Relaxed structures: Pm-3m PdCu3(110) on F-43m SiC(110)

2 cells of PdCu3(110) on 3 of SiC(110), with [1-10] along [1-1-2]; the film is strained by +2.8% and +2.8% in the plane and −1.4% along its normal. The learned potential PET-MAD placed the film on the substrate, for up to three pairs of terminations. DFT then relaxed up to 6 Å on each side of the interface, with the rest of the substrate held and the rest of the film rigid, and the same atoms of each slab alone.

The interface (36 C, 30 Cu, 10 Pd and 36 Si atoms), relaxed in r2SCAN+rVV10:
112
Lattice="3.0762 4.3503 0 -6.1523 4.3503 0 0 0 43.2" pbc="T T F"
C -0.002 1.129 6.68
C -3.079 5.479 6.68
C -0.002 5.479 6.68
Si -1.542 1.952 6.918
Si -4.618 6.303 6.918
Si -1.542 6.303 6.918
Si -0.001 0.003 8.149
Si -3.077 4.353 8.149
Si -0.001 4.353 8.149
C -4.616 3.291 8.187
C -1.54 3.291 8.187
C 1.536 3.291 8.187
C -0.002 1.084 9.731
C -3.078 5.435 9.731
C -0.002 5.435 9.731
Si -1.539 2.173 9.758
Si 1.537 2.173 9.758
Si -1.539 6.523 9.758
Si -0.001 0.002 11.272
C -4.616 3.267 11.276
C -1.54 3.267 11.276
C 1.536 3.267 11.276
Si -3.077 4.353 11.272
Si -0.001 4.353 11.272
C 0 1.088 12.811
Si -1.538 2.175 12.811
Si 1.538 2.175 12.811
C -3.076 5.438 12.811
C 0 5.438 12.811
Si -1.538 6.525 12.811
Si 0 0 14.349
C -4.614 3.263 14.349
C -1.538 3.263 14.349
C 1.538 3.263 14.349
Si -3.076 4.35 14.349
Si 0 4.35 14.349
C 0 1.088 15.887
Si -1.538 2.175 15.887
Si 1.538 2.175 15.887
C -3.076 5.438 15.887
C 0 5.438 15.887
Si -1.538 6.525 15.887
Si 0 0 17.425
C -4.614 3.263 17.425
C -1.538 3.263 17.425
C 1.538 3.263 17.425
Si -3.076 4.35 17.425
Si 0 4.35 17.425
C -0.002 1.084 18.965
Si -1.536 2.174 18.958
Si 1.536 2.174 18.965
C -3.075 5.441 18.961
C 0.001 5.44 18.962
Si -1.538 6.529 18.973
C -4.612 3.269 20.518
C -1.537 3.259 20.487
C 1.535 3.251 20.509
Si -3.069 4.349 20.495
Si -0.004 4.346 20.489
Si -3.08 8.686 20.502
C -0.002 1.091 22.035
Si -1.533 2.161 22.027
C -3.055 5.446 22.03
C -0.016 5.48 22.029
Si -4.609 6.487 22.059
Si -1.539 6.563 22.095
Si -0.022 4.239 23.389
C -1.506 3.22 23.526
C 1.541 3.289 23.465
Si -2.97 4.332 23.542
Si 3.034 4.306 23.532
C -4.621 3.33 23.632
Cu -0.826 2.136 25.134
Pd -2.324 6.082 25.183
Pd 1.111 4.147 25.405
Cu -4.001 3.92 25.498
Cu -1.466 4.074 26.586
Cu -4.558 6.174 26.587
Cu 0.006 6.177 26.593
Cu -2.97 8.316 26.764
Pd -0.735 1.833 27.753
Cu -2.234 6.188 27.833
Pd -3.729 4.036 27.91
Cu 0.798 4.016 27.882
Cu -1.462 3.988 29.136
Cu -4.583 6.202 29.117
Cu 0.062 6.183 29.128
Cu -3.015 8.377 29.177
Cu -0.725 1.825 30.383
Cu -3.801 4 30.383
Pd 0.813 4 30.383
Pd -2.263 6.175 30.383
Cu -1.494 4 31.661
Cu -4.57 6.175 31.661
Cu 0.044 6.175 31.661
Cu -3.032 8.35 31.661
Pd -0.723 1.825 32.916
Pd -3.799 4 32.916
Cu 0.814 4.001 32.932
Cu -2.262 6.176 32.932
Cu -1.487 4.008 34.142
Cu -4.563 6.184 34.142
Cu 0.041 6.17 34.142
Cu -3.035 8.345 34.142
Cu -0.722 1.828 35.5
Cu -3.798 4.003 35.5
Pd 0.815 4.002 35.512
Pd -2.261 6.178 35.512
Cu -1.531 3.947 36.542
Cu -4.607 6.123 36.542
Cu 0.087 6.235 36.541
Cu -2.99 8.41 36.541

The strained slab of Pm-3m PdCu3(110) alone (30 Cu and 10 Pd atoms), relaxed in r2SCAN+rVV10:
40
Lattice="3.0762 4.3503 0 -6.1523 4.3503 0 0 0 25.6" pbc="T T F"
Pd 0.827 3.998 7.215
Pd -2.249 6.173 7.215
Cu -0.713 1.821 7.259
Cu -3.789 3.997 7.259
Cu -1.479 3.998 8.407
Cu -4.555 6.174 8.407
Cu 0.059 6.173 8.407
Cu -3.017 8.348 8.407
Pd -0.709 1.823 9.719
Pd -3.785 3.999 9.719
Cu 0.828 3.999 9.705
Cu -2.248 6.174 9.705
Cu -1.479 3.998 10.974
Cu -4.555 6.173 10.974
Cu 0.058 6.172 10.973
Cu -3.019 8.347 10.973
Cu -0.712 1.822 12.226
Cu -3.788 3.997 12.226
Pd 0.826 3.997 12.226
Pd -2.25 6.172 12.226
Cu -1.481 3.997 13.503
Cu -4.557 6.172 13.503
Cu 0.057 6.172 13.503
Cu -3.019 8.347 13.503
Pd -0.71 1.822 14.758
Pd -3.786 3.997 14.758
Cu 0.827 3.998 14.775
Cu -2.249 6.173 14.775
Cu -1.474 4.006 15.985
Cu -4.55 6.181 15.985
Cu 0.054 6.167 15.984
Cu -3.022 8.342 15.984
Cu -0.709 1.825 17.343
Cu -3.785 4 17.343
Pd 0.828 4 17.355
Pd -2.248 6.175 17.355
Cu -1.518 3.944 18.385
Cu -4.594 6.12 18.385
Cu 0.1 6.232 18.384
Cu -2.977 8.408 18.384

The interface (36 C, 30 Cu, 10 Pd and 36 Si atoms), relaxed in r2SCAN+rVV10:
112
Lattice="3.0762 4.3503 0 -6.1523 4.3503 0 0 0 43.2" pbc="T T F"
C -0.002 1.129 6.745
C -3.079 5.479 6.745
C -0.002 5.479 6.745
Si -1.542 1.952 6.982
Si -4.618 6.303 6.982
Si -1.542 6.303 6.982
Si -0.001 0.003 8.214
Si -3.077 4.353 8.214
Si -0.001 4.353 8.214
C -4.616 3.291 8.252
C -1.54 3.291 8.252
C 1.536 3.291 8.252
C -0.002 1.084 9.796
Si -1.539 2.173 9.822
Si 1.537 2.173 9.822
C -3.078 5.435 9.796
C -0.002 5.435 9.796
Si -1.539 6.523 9.822
Si -0.001 0.002 11.337
C -4.616 3.267 11.341
C -1.54 3.267 11.341
C 1.536 3.267 11.341
Si -3.077 4.353 11.337
Si -0.001 4.353 11.337
C 0 1.088 12.875
Si -1.538 2.175 12.875
Si 1.538 2.175 12.875
C -3.076 5.438 12.875
C 0 5.438 12.875
Si -1.538 6.525 12.875
Si 0 0 14.413
C -4.614 3.263 14.413
C -1.538 3.263 14.413
C 1.538 3.263 14.413
Si -3.076 4.35 14.413
Si 0 4.35 14.413
C 0 1.088 15.951
Si -1.538 2.175 15.951
Si 1.538 2.175 15.951
C -3.076 5.438 15.951
C 0 5.438 15.951
Si -1.538 6.525 15.951
Si 0 0 17.489
C -4.614 3.263 17.489
C -1.538 3.263 17.489
C 1.538 3.263 17.489
Si -3.076 4.35 17.489
Si 0 4.35 17.489
C 0.001 1.093 19.029
Si -1.539 2.177 19.035
Si 1.539 2.18 19.033
C -3.076 5.441 19.023
C 0 5.438 19.031
Si -1.537 6.524 19.021
Si -3.08 4.343 20.547
Si 0.002 0.004 20.562
C -1.536 3.261 20.58
C 1.541 3.272 20.572
Si 0.004 4.347 20.575
C -1.541 7.61 20.554
C 0.015 1.108 22.108
Si -1.539 2.172 22.148
Si 1.535 2.215 22.138
C 0.011 5.444 22.103
C -3.096 5.477 22.077
Si -1.527 6.496 22.083
Si -3.116 4.249 23.439
C -1.539 3.32 23.6
Si -6.062 4.288 23.574
C -1.503 7.558 23.582
C 1.532 3.32 23.658
Si -0.019 4.369 23.68
Cu 0.932 1.892 25.037
Cu -0.676 6.35 25.084
Cu -2.032 4.195 25.374
Cu 2.189 3.933 25.544
Pd -4.518 4.188 26.31
Pd -1.313 2.003 26.36
Cu -2.875 6.259 26.402
Cu 0.058 4.355 26.454
Cu 1.002 2.149 27.593
Cu -0.571 6.459 27.671
Cu -2.167 4.207 27.75
Cu 2.554 4.319 27.801
Cu -1.322 2.113 28.915
Cu -4.408 4.298 28.904
Pd 0.201 4.278 28.945
Pd -2.866 6.46 28.932
Cu 0.976 2.111 30.19
Cu -2.1 4.286 30.19
Cu 2.514 4.286 30.19
Cu -0.562 6.461 30.19
Pd -1.331 2.111 31.468
Pd -4.407 4.286 31.468
Cu 0.207 4.286 31.468
Cu -2.869 6.461 31.468
Cu 0.977 2.11 32.718
Cu -2.099 4.285 32.718
Cu 2.515 4.288 32.719
Cu -0.561 6.464 32.719
Cu -1.333 2.109 33.987
Cu -4.409 4.284 33.987
Pd 0.207 4.285 33.976
Pd -2.87 6.46 33.976
Cu 0.979 2.112 35.281
Cu -2.097 4.287 35.281
Cu 2.515 4.286 35.279
Cu -0.561 6.461 35.279
Cu 0.209 4.284 36.433
Cu -2.867 6.459 36.433
Pd -1.33 2.111 36.472
Pd -4.406 4.286 36.472

The strained slab of Pm-3m PdCu3(110) alone (30 Cu and 10 Pd atoms), relaxed in r2SCAN+rVV10:
40
Lattice="3.0762 4.3503 0 -6.1523 4.3503 0 0 0 25.6" pbc="T T F"
Cu 1.026 2.196 7.217
Cu 2.485 4.26 7.214
Cu -2.05 4.372 7.216
Cu -0.591 6.435 7.214
Pd -1.322 2.139 8.259
Pd -4.397 4.314 8.259
Cu 0.216 4.315 8.263
Cu -2.859 6.49 8.263
Cu 0.973 2.12 9.617
Cu -2.103 4.296 9.617
Cu 2.528 4.32 9.615
Cu -0.548 6.495 9.615
Cu -1.327 2.131 10.828
Cu -4.403 4.307 10.828
Pd 0.212 4.306 10.838
Pd -2.864 6.482 10.838
Cu 0.98 2.13 12.1
Cu -2.096 4.305 12.1
Cu 2.518 4.305 12.1
Cu -0.558 6.48 12.1
Pd -1.327 2.13 13.377
Pd -4.403 4.305 13.377
Cu 0.211 4.305 13.377
Cu -2.865 6.48 13.377
Cu 0.981 2.129 14.627
Cu -2.095 4.304 14.627
Cu 2.519 4.307 14.629
Cu -0.557 6.483 14.629
Cu -1.329 2.128 15.896
Cu -4.405 4.303 15.896
Pd 0.21 4.304 15.885
Pd -2.866 6.479 15.885
Cu 0.983 2.131 17.19
Cu -2.093 4.306 17.19
Cu 2.519 4.305 17.189
Cu -0.557 6.48 17.189
Cu 0.213 4.303 18.342
Cu -2.863 6.478 18.342
Pd -1.326 2.13 18.382
Pd -4.402 4.305 18.382
